Relaxed crystal structures

Hg2CdTe2S (I-4m2), relaxed in r2SCAN+rVV10:
{"group": "I-4m2", "cell": {"a": 4.49, "c": 18.723}, "sites": [["Cd", "2a", 0, 0, 0], ["Hg", "4e", 0, 0, 0.3207], ["Te", "4f", 0, 0.5, 0.0896], ["S", "2d", 0, 0.5, 0.75]]}

Hg2CdTeSe2 (I-4m2), relaxed in r2SCAN+rVV10:
{"group": "I-4m2", "cell": {"a": 4.439, "c": 18.661}, "sites": [["Cd", "2a", 0, 0, 0], ["Hg", "4e", 0, 0, 0.3413], ["Se", "4f", 0, 0.5, 0.0779], ["Te", "2d", 0, 0.5, 0.75]]}

Hg2CdTeSe2 (I-4m2), relaxed in HSEsol:
{"group": "I-4m2", "cell": {"a": 4.407, "c": 18.553}, "sites": [["Cd", "2a", 0, 0, 0], ["Hg", "4e", 0, 0, 0.3409], ["Se", "4f", 0, 0.5, 0.0786], ["Te", "2d", 0, 0.5, 0.75]]}
